Relaxed point defects in Fe3CrV4O16 (C2)

Each is one defect in a periodic cell, named by the atoms that it adds and removes. Nearby atoms may have rearranged, and its site needn't be the most stable one. Unless it was free, the lattice is the bulk crystal's, which may come from another functional.

One Fe vacancy (Cr4Fe11O64V16, net moment 6 μB), relaxed in r2SCAN+U:
95
Lattice="0 -8.927 0 9.9121 0 0.0154 -14.0022 0 13.0443" pbc="T T T"
Cr 4.956 -7.712 0.008
Fe 4.956 -4.393 0.008
Cr 0 -3.045 0
O 9.257 -7.109 0.24
O 1.274 -4.488 0.218
O 6.224 -2.987 0.228
O 6.291 -0.157 0.162
O 6.381 -6.159 0.263
O 1.331 -1.816 0.304
V 1.896 -6.002 0.501
V 7.033 -1.585 0.649
O 4.762 -4.784 1.922
O -0.212 -2.978 1.932
O 4.785 -7.498 1.961
O 1.982 -6.245 2.148
O -0.141 -0.293 2.175
O 7.184 -1.612 2.326
Fe 6.27 -6.147 2.425
Fe 1.269 -1.609 2.41
O -2.262 -7.465 2.526
O -2.185 -4.817 2.5
O 2.736 -3 2.52
O 2.784 -0.379 2.557
V -1.03 -3.871 3.242
V 3.925 -3.899 3.239
V 3.948 -8.362 3.274
V -1.027 -8.33 3.302
O 0.189 -4.768 3.924
O 5.12 -2.965 3.927
O 5.143 -0.325 4.014
O 0.118 -7.371 4.081
Fe 1.583 -6.139 4.118
Fe -3.339 -1.662 4.143
O -4.295 -6.035 4.206
O 0.759 -1.791 4.27
O 3.033 -4.764 4.522
O 3.062 -7.497 4.553
O -1.91 -3.071 4.562
O -1.872 -0.313 4.591
V -4.106 -6.076 5.893
V 0.88 -1.66 5.942
O -3.337 -7.5 6.29
O 1.615 -6.131 6.276
O -3.349 -1.687 6.267
O 1.629 -0.216 6.347
O -3.332 -4.682 6.385
Fe -2.045 -8.901 6.53
Cr -7.001 -7.721 6.522
Fe -7.001 -4.461 6.522
Cr -2.045 -3.261 6.53
O 1.623 -3.057 6.494
O -5.712 -3.057 6.566
O -0.757 -4.682 6.675
O -5.719 -0.216 6.713
O -0.753 -7.5 6.769
O -5.705 -6.131 6.783
O -0.74 -1.687 6.792
V -4.97 -1.66 7.117
V 0.017 -6.076 7.167
O -7.151 -7.497 8.507
O -7.122 -4.764 8.538
O -2.18 -3.071 8.497
O -2.218 -0.313 8.468
O -4.849 -1.791 8.79
Fe -5.673 -6.139 8.941
O 0.205 -6.035 8.854
Fe -0.75 -1.662 8.917
O -4.207 -7.371 8.979
O -9.232 -0.325 9.046
O -4.279 -4.768 9.136
O -9.209 -2.965 9.132
V -8.037 -8.362 9.785
V -3.063 -8.33 9.757
V -8.015 -3.899 9.821
V -3.059 -3.871 9.817
O -1.828 -7.465 10.534
O -6.825 -3 10.539
O -6.873 -0.379 10.503
Fe -10.359 -6.147 10.635
O -1.905 -4.817 10.56
Fe -5.358 -1.609 10.65
O -11.273 -1.612 10.734
O -6.072 -6.245 10.912
O -3.948 -0.293 10.885
O -8.875 -7.498 11.099
O -8.851 -4.784 11.138
O -3.877 -2.978 11.128
V -11.123 -1.585 12.41
V -5.985 -6.002 12.559
O -13.347 -7.109 12.82
O -10.47 -6.159 12.797
O -5.364 -4.488 12.841
O -10.313 -2.987 12.832
O -5.421 -1.816 12.756
O -10.38 -0.157 12.897
